Relaxed structures: Cu3Au(111) on TaN-ended Ta2N(11−21) (ε-Fe2N structure)

The metal film is strained to fit the substrate, and the learned potential PET-MAD placed it. DFT then relaxed the substrate's upper half and the film's two nearest planes, with the rest of the film rigid.

The substrate's slab alone (24 N and 48 Ta atoms), relaxed in r2SCAN+rVV10:
72
Lattice="5.7922 7.0747 0 -8.6411 7.0747 0 0 0 27.6883" pbc="T T F"
N -0.984 2.823 5.509
N -4.52 5.732 5.5
N 2.696 5.732 5.5
N -2.408 9.898 5.509
N -8.105 6.657 6.272
N -0.888 6.657 6.272
Ta -5.987 6.898 6.319
Ta 1.23 6.898 6.319
N -6.213 9.068 6.25
N 1.003 9.068 6.25
Ta -2.623 2.221 6.433
Ta -0.627 4.531 6.443
Ta -4.047 9.295 6.433
Ta -2.051 11.605 6.443
Ta 0.334 1.699 6.528
Ta -1.09 8.774 6.528
Ta -4.964 4.109 6.603
Ta 2.252 4.109 6.603
Ta -3.001 6.407 6.634
Ta 4.216 6.407 6.634
N -4.47 7.588 7.636
N 2.747 7.588 7.636
Ta -2.651 4.19 8.512
Ta -4.075 11.264 8.512
Ta -7.961 6.535 8.568
Ta -0.744 6.535 8.568
Ta -6.012 8.873 8.577
Ta 1.205 8.873 8.577
N -4.78 3.913 8.749
N 2.437 3.913 8.749
Ta -1.609 1.317 8.951
Ta 0.323 3.675 8.95
Ta -4.964 6.033 8.95
Ta 2.253 6.033 8.95
Ta -3.033 8.392 8.951
Ta -1.102 10.75 8.95
N -1.153 4.922 9.908
N -6.454 7.276 9.928
N 0.763 7.276 9.928
N -2.577 11.997 9.908
Ta 0.675 1.395 10.906
Ta 2.633 3.751 10.879
Ta -2.673 6.091 10.891
Ta 4.543 6.091 10.891
Ta -0.75 8.47 10.906
Ta 1.209 10.826 10.879
N -2.852 8.239 11.14
N 4.365 8.239 11.14
Ta -1.585 3.309 11.243
Ta -3.009 10.384 11.243
Ta -6.898 5.657 11.28
Ta 0.319 5.657 11.28
Ta -4.96 8.012 11.299
Ta 2.257 8.012 11.299
N -6.503 9.257 12.267
N 0.714 9.257 12.267
Ta -1.211 1.037 13.228
Ta 0.633 3.441 13.152
Ta -4.637 5.772 13.17
Ta 2.58 5.772 13.17
Ta -2.635 8.112 13.228
Ta -0.792 10.515 13.152
Ta -3.519 3.02 13.405
Ta -1.685 5.314 13.442
Ta -7.032 7.608 13.445
Ta 0.184 7.608 13.445
Ta -4.943 10.094 13.405
Ta -3.109 12.389 13.442
N -1.446 3.152 13.603
N 0.453 5.519 13.585
N -2.87 10.227 13.603
N -0.971 12.593 13.585

The strained film alone (16 Au and 48 Cu atoms), relaxed in r2SCAN+rVV10:
64
Lattice="5.7922 7.0747 0 -8.6411 7.0747 0 0 0 27.6883" pbc="T T F"
Au 0.865 4.157 15.941
Au -3.455 7.695 15.941
Au 1.601 9.464 15.941
Au -2.719 13.001 15.941
Cu 0.383 1.53 16.043
Cu -1.615 3.168 16.042
Cu 3.441 4.936 16.042
Cu -3.938 5.067 16.043
Cu -5.936 6.705 16.042
Cu 1.119 6.836 16.043
Cu -0.879 8.474 16.042
Cu -3.202 10.373 16.043
Cu -1.261 5.967 16.052
Cu 3.795 7.736 16.052
Cu -5.582 9.504 16.052
Cu -0.526 11.273 16.052
Cu -0.133 2.937 18.095
Cu 2.357 3.807 18.087
Au -2.312 4.682 18.068
Cu 0.229 5.551 18.087
Cu -4.454 6.474 18.095
Au 2.745 6.451 18.068
Cu -1.963 7.344 18.087
Cu 5.285 7.319 18.087
Au -6.632 8.219 18.068
Cu 0.603 8.243 18.095
Cu -4.092 9.088 18.087
Cu 3.093 9.113 18.087
Au -1.576 9.988 18.068
Cu 0.965 10.857 18.087
Cu -3.718 11.78 18.095
Cu -1.227 12.65 18.087
Au -1.153 1.688 20.171
Cu 1.375 2.573 20.171
Cu -3.313 3.457 20.171
Cu -0.785 4.341 20.171
Au -5.474 5.226 20.171
Cu 1.743 5.226 20.171
Cu -2.945 6.11 20.171
Cu 4.271 6.11 20.171
Cu -7.634 6.994 20.171
Au -0.417 6.994 20.171
Cu -5.106 7.879 20.171
Cu 2.111 7.879 20.171
Cu -2.577 8.763 20.171
Cu -0.049 9.647 20.171
Au -4.738 10.532 20.171
Cu -2.209 11.416 20.171
Cu 0.41 1.393 22.317
Cu -1.75 3.162 22.317
Au 0.778 4.047 22.317
Cu -3.911 4.931 22.317
Cu 3.306 4.931 22.317
Cu -1.383 5.815 22.317
Cu -6.071 6.7 22.317
Cu 1.146 6.7 22.317
Au -3.543 7.584 22.317
Cu 3.674 7.584 22.317
Cu -1.015 8.468 22.317
Cu -5.703 9.353 22.317
Au 1.514 9.353 22.317
Cu -3.175 10.237 22.317
Cu -0.647 11.121 22.317
Au -2.807 12.89 22.317
